Relaxed structures from a DFT study of these cases:
- a 2-atom W cluster on bare WC(0001), ending in W
- a single W adatom on bare WC(0001), ending in W
- a 3-atom W cluster on bare WC(0001), ending in W
- a 4-atom W cluster on bare WC(0001), ending in W
- a 5-atom W cluster on bare WC(0001), ending in W
- a 6-atom W cluster on bare WC(0001), ending in W

They can include metastable forms and reference structures, such as a clean host or a free molecule. Learned potentials proposed many of the starting structures, and made any amorphous part.

A slab (C36W54, net moment 0.1 μB), relaxed in RPBE with the first 36 atoms held:
90
Lattice="10.0706 0 0 -5.0353 8.7213 0 0 0 27" pbc="T T F"
W 0 0 2
W 5.035 0 2
W 2.518 1.454 2
W 7.553 1.454 2
W 0 2.907 2
W 5.035 2.907 2
W -2.518 4.361 2
W 2.518 4.361 2
W 0 5.814 2
W 5.035 5.814 2
W -2.518 7.268 2
W 2.518 7.268 2
C 1.678 0 3.416
C 6.714 0 3.416
C -0.839 1.454 3.416
C 4.196 1.454 3.416
C 1.678 2.907 3.416
C 6.714 2.907 3.416
C -0.839 4.361 3.416
C 4.196 4.361 3.416
C -3.357 5.814 3.416
C 1.678 5.814 3.416
C -0.839 7.268 3.416
C 4.196 7.268 3.416
W 0 0 4.833
W 5.035 0 4.833
W 2.518 1.454 4.833
W 7.553 1.454 4.833
W 0 2.907 4.833
W 5.035 2.907 4.833
W -2.518 4.361 4.833
W 2.518 4.361 4.833
W 0 5.814 4.833
W 5.035 5.814 4.833
W -2.518 7.268 4.833
W 2.518 7.268 4.833
C 6.718 -0.001 6.27
C -0.837 1.455 6.269
C 4.194 1.455 6.267
C 1.677 2.909 6.274
C 6.718 2.91 6.267
C -0.836 4.362 6.272
C 4.191 4.364 6.266
C -3.353 5.815 6.271
C 1.673 5.813 6.272
C -0.84 7.266 6.274
C 4.192 7.268 6.266
C -3.355 8.72 6.271
W 0.001 -0.001 7.699
W 5.033 0.002 7.701
W 7.561 1.45 7.698
W 2.518 1.458 7.704
W 0 2.911 7.713
W 5.038 2.915 7.691
W -2.511 4.357 7.706
W 2.508 4.369 7.707
W -0.003 5.815 7.721
W 5.032 5.811 7.69
W -2.517 7.266 7.707
W 2.509 7.263 7.705
C -0.825 1.45 9.132
C 4.203 1.481 9.108
C 6.742 2.902 9.146
C 4.203 4.373 9.117
C 6.71 5.794 9.129
C 4.181 7.24 9.122
C 1.669 8.709 9.142
C 1.673 0.005 9.154
C 1.664 2.929 9.163
C -0.827 4.365 9.173
C 1.657 5.814 9.17
C -0.842 7.27 9.184
W 5.085 2.972 10.534
W -2.498 4.382 10.538
W 5.04 5.814 10.502
W 5.004 8.666 10.519
W 5.004 0.064 10.555
W 7.569 1.417 10.561
W 2.489 1.504 10.563
W -0.013 2.89 10.599
W 2.546 4.363 10.574
W -0.004 5.808 10.573
W -2.564 7.244 10.561
W 2.523 7.277 10.559
W 1.19 0.869 12.711
W 6.609 2.373 12.713
W 1.555 3.294 12.743
W 1.245 8.637 12.748
W 3.996 2.032 12.766
W -1.514 8.29 12.758

A slab (C36W54), relaxed in PBEsol with the first 36 atoms held:
90
Lattice="10.0706 0 0 -5.0353 8.7213 0 0 0 27" pbc="T T F"
W 0 0 2
W 5.035 0 2
W 2.518 1.454 2
W 7.553 1.454 2
W 0 2.907 2
W 5.035 2.907 2
W -2.518 4.361 2
W 2.518 4.361 2
W 0 5.814 2
W 5.035 5.814 2
W -2.518 7.268 2
W 2.518 7.268 2
C 1.678 0 3.416
C 6.714 0 3.416
C -0.839 1.454 3.416
C 4.196 1.454 3.416
C 1.678 2.907 3.416
C 6.714 2.907 3.416
C -0.839 4.361 3.416
C 4.196 4.361 3.416
C -3.357 5.814 3.416
C 1.678 5.814 3.416
C -0.839 7.268 3.416
C 4.196 7.268 3.416
W 0 0 4.833
W 5.035 0 4.833
W 2.518 1.454 4.833
W 7.553 1.454 4.833
W 0 2.907 4.833
W 5.035 2.907 4.833
W -2.518 4.361 4.833
W 2.518 4.361 4.833
W 0 5.814 4.833
W 5.035 5.814 4.833
W -2.518 7.268 4.833
W 2.518 7.268 4.833
C -0.836 1.454 6.245
C 4.194 1.456 6.242
C 1.676 2.91 6.25
C 6.718 2.911 6.243
C -0.836 4.362 6.248
C 4.19 4.364 6.242
C -3.353 5.815 6.246
C 1.672 5.814 6.248
C -0.841 7.265 6.249
C 4.192 7.268 6.243
C -3.355 8.72 6.246
C 1.683 8.72 6.245
W 5.04 2.918 7.645
W 5.032 5.812 7.648
W 5.034 0.002 7.654
W 7.563 1.449 7.653
W 2.518 1.458 7.657
W 0 2.911 7.669
W -2.51 4.356 7.665
W 2.507 4.372 7.663
W -0.005 5.815 7.679
W -2.518 7.264 7.664
W 2.509 7.264 7.663
W -5.034 8.72 7.656
C 4.205 1.486 9.033
C 1.674 0.003 9.085
C -0.819 1.449 9.068
C 1.661 2.934 9.091
C 6.745 2.901 9.078
C -0.827 4.364 9.112
C 4.201 4.377 9.05
C 1.652 5.818 9.108
C 6.708 5.789 9.067
C 4.179 7.239 9.061
C -0.843 7.268 9.116
C 1.67 8.709 9.07
W 5.089 2.975 10.445
W 5.037 5.814 10.42
W 5.01 8.662 10.436
W 5 0.074 10.462
W 7.572 1.411 10.47
W 2.496 1.51 10.463
W -0.008 2.884 10.513
W -2.5 4.375 10.457
W 2.545 4.363 10.486
W -0.01 5.81 10.49
W -2.572 7.244 10.472
W 2.518 7.284 10.475
W 1.216 0.861 12.568
W 3.999 2.016 12.625
W 6.586 2.357 12.563
W 1.585 3.258 12.599
W -1.507 8.306 12.602
W 1.244 8.641 12.608

A slab (C36W54, net moment 1.1 μB), relaxed in RPBE with the first 36 atoms held:
90
Lattice="10.0706 0 0 -5.0353 8.7213 0 0 0 27" pbc="T T F"
W 0 0 2
W 5.035 0 2
W 2.518 1.454 2
W 7.553 1.454 2
W 0 2.907 2
W 5.035 2.907 2
W -2.518 4.361 2
W 2.518 4.361 2
W 0 5.814 2
W 5.035 5.814 2
W -2.518 7.268 2
W 2.518 7.268 2
C 1.678 0 3.416
C 6.714 0 3.416
C -0.839 1.454 3.416
C 4.196 1.454 3.416
C 1.678 2.907 3.416
C 6.714 2.907 3.416
C -0.839 4.361 3.416
C 4.196 4.361 3.416
C -3.357 5.814 3.416
C 1.678 5.814 3.416
C -0.839 7.268 3.416
C 4.196 7.268 3.416
W 0 0 4.833
W 5.035 0 4.833
W 2.518 1.454 4.833
W 7.553 1.454 4.833
W 0 2.907 4.833
W 5.035 2.907 4.833
W -2.518 4.361 4.833
W 2.518 4.361 4.833
W 0 5.814 4.833
W 5.035 5.814 4.833
W -2.518 7.268 4.833
W 2.518 7.268 4.833
C 1.68 -0.001 6.27
C 6.715 0 6.275
C -0.841 1.456 6.279
C 4.197 1.455 6.268
C 1.674 2.909 6.271
C 6.716 2.904 6.275
C -0.838 4.359 6.273
C 4.196 4.357 6.272
C -3.354 5.814 6.269
C 1.677 5.815 6.273
C -0.839 7.268 6.271
C 4.196 7.269 6.27
W 0.003 0.002 7.698
W 5.037 0.003 7.702
W 2.515 1.458 7.697
W 7.552 1.452 7.714
W -0.003 2.907 7.713
W 5.034 2.91 7.702
W -2.511 4.36 7.705
W 2.511 4.359 7.703
W -0.001 5.813 7.706
W 5.037 5.816 7.693
W -2.511 7.268 7.698
W 2.52 7.265 7.71
C 1.702 0.007 9.134
C 4.177 1.47 9.134
C 6.717 2.921 9.147
C 4.192 4.346 9.144
C -3.332 5.817 9.133
C -0.836 7.277 9.132
C 4.206 7.271 9.134
C 9.215 1.461 9.175
C 1.664 2.908 9.151
C -0.841 4.353 9.171
C 1.665 5.812 9.153
C 1.679 8.69 9.18
W 0.029 0.009 10.528
W 5.002 0.014 10.525
W 2.514 1.47 10.512
W 7.545 4.361 10.529
W 5.087 5.78 10.53
W -2.513 7.286 10.543
W 7.519 1.47 10.576
W -0.013 2.914 10.564
W 5.037 2.881 10.557
W 2.524 4.362 10.578
W -0.052 5.842 10.56
W 2.535 7.218 10.58
W 8.759 0.329 12.734
W 4.138 4.615 12.705
W 1.461 5.464 12.77
W 5.372 7.08 12.786
W 1.429 8.029 12.753
W 3.312 6.509 14.115

A slab (C36W54, net moment 0.8 μB), relaxed in PBEsol with the first 36 atoms held:
90
Lattice="10.0706 0 0 -5.0353 8.7213 0 0 0 27" pbc="T T F"
W 0 0 2
W 5.035 0 2
W 2.518 1.454 2
W 7.553 1.454 2
W 0 2.907 2
W 5.035 2.907 2
W -2.518 4.361 2
W 2.518 4.361 2
W 0 5.814 2
W 5.035 5.814 2
W -2.518 7.268 2
W 2.518 7.268 2
C 1.678 0 3.416
C 6.714 0 3.416
C -0.839 1.454 3.416
C 4.196 1.454 3.416
C 1.678 2.907 3.416
C 6.714 2.907 3.416
C -0.839 4.361 3.416
C 4.196 4.361 3.416
C -3.357 5.814 3.416
C 1.678 5.814 3.416
C -0.839 7.268 3.416
C 4.196 7.268 3.416
W 0 0 4.833
W 5.035 0 4.833
W 2.518 1.454 4.833
W 7.553 1.454 4.833
W 0 2.907 4.833
W 5.035 2.907 4.833
W -2.518 4.361 4.833
W 2.518 4.361 4.833
W 0 5.814 4.833
W 5.035 5.814 4.833
W -2.518 7.268 4.833
W 2.518 7.268 4.833
C 4.195 1.453 6.242
C 1.673 2.907 6.245
C 6.716 2.904 6.248
C -0.837 4.359 6.249
C 4.194 4.356 6.246
C -3.35 5.814 6.244
C 1.677 5.816 6.247
C -0.839 7.268 6.247
C 4.195 7.27 6.243
C -3.355 8.72 6.246
C 6.716 0 6.251
C -0.841 1.457 6.254
W 5.038 5.815 7.638
W 0.002 0.005 7.656
W 5.037 0.004 7.657
W 2.513 1.458 7.655
W 7.551 1.454 7.672
W -0.003 2.907 7.672
W 5.033 2.909 7.656
W -2.509 4.361 7.664
W 2.509 4.357 7.656
W 0.002 5.812 7.664
W -2.511 7.269 7.656
W 2.522 7.266 7.669
C 1.696 0.008 9.072
C 4.173 1.478 9.065
C 9.216 1.462 9.11
C 1.661 2.903 9.085
C 6.713 2.932 9.08
C 4.186 4.337 9.056
C -0.836 4.355 9.111
C -3.321 5.814 9.062
C 1.671 5.814 9.09
C -0.833 7.275 9.067
C 4.208 7.276 9.061
C 1.684 8.688 9.115
W 4.996 0.017 10.427
W 2.505 1.468 10.43
W 5.092 5.768 10.408
W 7.518 1.478 10.488
W -0.013 2.904 10.48
W 5.027 2.888 10.474
W -2.512 4.361 10.45
W 2.523 4.357 10.487
W -0.04 5.852 10.478
W 2.558 7.211 10.508
W -2.512 7.279 10.472
W -4.997 8.72 10.457
W 4.173 4.627 12.501
W 5.486 7.058 12.528
W 8.664 0.366 12.606
W 1.493 5.545 12.628
W 1.355 8.102 12.575
W 3.385 6.692 13.79
